Relaxed crystal structures

Mg3ZnTe4 (Pmn21), relaxed in HSE06:
{"group": "Pmn2_1", "cell": {"a": 9.034, "b": 7.823, "c": 7.373}, "sites": [["Mg", "2a", 0, 0.1624, 0], ["Mg", "4b", 0.2488, 0.3318, 0.4987], ["Zn", "2a", 0, 0.8319, 0.4983], ["Te", "2a", 0, 0.1536, 0.6198], ["Te", "2a", 0, 0.8295, 0.1358], ["Te", "4b", 0.2424, 0.6711, 0.6188]]}

ZnBe3Te4 (Pmn21), relaxed in HSE06:
{"group": "Pmn2_1", "cell": {"a": 8.123, "b": 7.021, "c": 6.693}, "sites": [["Be", "2a", 0, 0.1739, 0], ["Be", "4b", 0.2507, 0.3356, 0.5004], ["Zn", "2a", 0, 0.8352, 0.4975], ["Te", "2a", 0, 0.1883, 0.6336], ["Te", "2a", 0, 0.839, 0.1032], ["Te", "4b", 0.263, 0.6584, 0.6338]]}

Tl3NbO4 (Pmn21), relaxed in HSE06:
{"group": "Pmn2_1", "cell": {"a": 10.228, "b": 6.481, "c": 5.669}, "sites": [["Tl", "2a", 0, 0.1435, 0.98], ["Tl", "4b", 0.2517, 0.2637, 0.4331], ["Nb", "2a", 0, 0.732, 0.4622], ["O", "2a", 0, -0.0187, 0.612], ["O", "2a", 0, 0.7795, 0.1409], ["O", "4b", 0.1509, 0.5921, 0.5472]]}

Tl3TaO4 (Pmn21), relaxed in HSE06:
{"group": "Pmn2_1", "cell": {"a": 10.373, "b": 6.156, "c": 5.765}, "sites": [["Tl", "2a", 0, 0.2544, 0.98], ["Tl", "4b", 0.2829, 0.227, 0.5404], ["Ta", "2a", 0, 0.6723, 0.5717], ["O", "2a", 0, 0.9525, 0.6704], ["O", "2a", 0, 0.6558, 0.2502], ["O", "4b", 0.1428, 0.5325, 0.7033]]}

Tl3NbO4 (Pmn21), relaxed in HSE06:
{"group": "Pmn2_1", "cell": {"a": 10.36, "b": 6.17, "c": 5.742}, "sites": [["Tl", "2a", 0, 0.2583, 0.98], ["Tl", "4b", 0.2836, 0.2269, 0.5383], ["Nb", "2a", 0, 0.6686, 0.5706], ["O", "2a", 0, 0.9457, 0.6674], ["O", "2a", 0, 0.6501, 0.2492], ["O", "4b", 0.1423, 0.5294, 0.7047]]}

Tl3AsO4 (Pmn21), relaxed in HSE06:
{"group": "Pmn2_1", "cell": {"a": 10.247, "b": 6.715, "c": 5.247}, "sites": [["Tl", "2a", 0, 0.277, 0.98], ["Tl", "4b", 0.2976, 0.2202, 0.5013], ["As", "2a", 0, 0.629, 0.5526], ["O", "2a", 0, 0.864, 0.6567], ["O", "2a", 0, 0.6126, 0.2298], ["O", "4b", 0.132, 0.509, 0.6787]]}

NaTl2NbO4 (Pmn21), relaxed in HSE06:
{"group": "Pmn2_1", "cell": {"a": 7.328, "b": 8.966, "c": 5.548}, "sites": [["Na", "2a", 0, 0.1178, 0.985], ["Tl", "4b", 0.2491, 0.2998, 0.4917], ["Nb", "2a", 0, 0.8996, 0.4746], ["O", "2a", 0, 0.1014, 0.5561], ["O", "2a", 0, 0.8765, 0.1418], ["O", "4b", 0.2064, 0.811, 0.5932]]}

Rb2NaNbO4 (Pmmn), relaxed in HSE06:
{"group": "Pmmn", "origin": 2, "cell": {"a": 6.4, "b": 7.484, "c": 6.809}, "sites": [["Rb", "4e", 0.25, 0.5007, 0.2435], ["Na", "2a", 0.25, 0.25, 0.6909], ["Nb", "2b", 0.25, 0.75, 0.6899], ["O", "4e", 0.25, 0.5429, 0.8376], ["O", "4f", 0.5187, 0.25, 0.4708]]}

Tl2PbTiO4 (Pmn21), relaxed in HSE06:
{"group": "Pmn2_1", "cell": {"a": 10.662, "b": 5.711, "c": 5.472}, "sites": [["Pb", "2a", 0, 0.2683, 0.99], ["Tl", "4b", 0.2917, 0.2136, 0.5836], ["Ti", "2a", 0, 0.6646, 0.6074], ["O", "2a", 0, 0.9598, 0.6989], ["O", "2a", 0, 0.6293, 0.2809], ["O", "4b", 0.1307, 0.5048, 0.7629]]}
